Relaxed crystal structures

IrB (F-43m), relaxed in HSE06:
{"group": "F-43m", "cell": {"a": 4.671}, "sites": [["B", "4a", 0, 0, 0], ["Ir", "4c", 0.25, 0.25, 0.25]]}

HfSi (F-43m), relaxed in HSE06:
{"group": "F-43m", "cell": {"a": 6.066}, "sites": [["Hf", "4a", 0, 0, 0], ["Si", "4c", 0.25, 0.25, 0.25]]}

LiAu (F-43m), relaxed in HSE06:
{"group": "F-43m", "cell": {"a": 5.91}, "sites": [["Li", "4a", 0, 0, 0], ["Au", "4c", 0.25, 0.25, 0.25]]}

LiAu (Fm-3m), no spin, relaxed in HSE06:
{"group": "Fm-3m", "cell": {"a": 5.243}, "sites": [["Li", "4a", 0, 0, 0], ["Au", "4b", 0.5, 0.5, 0.5]]}
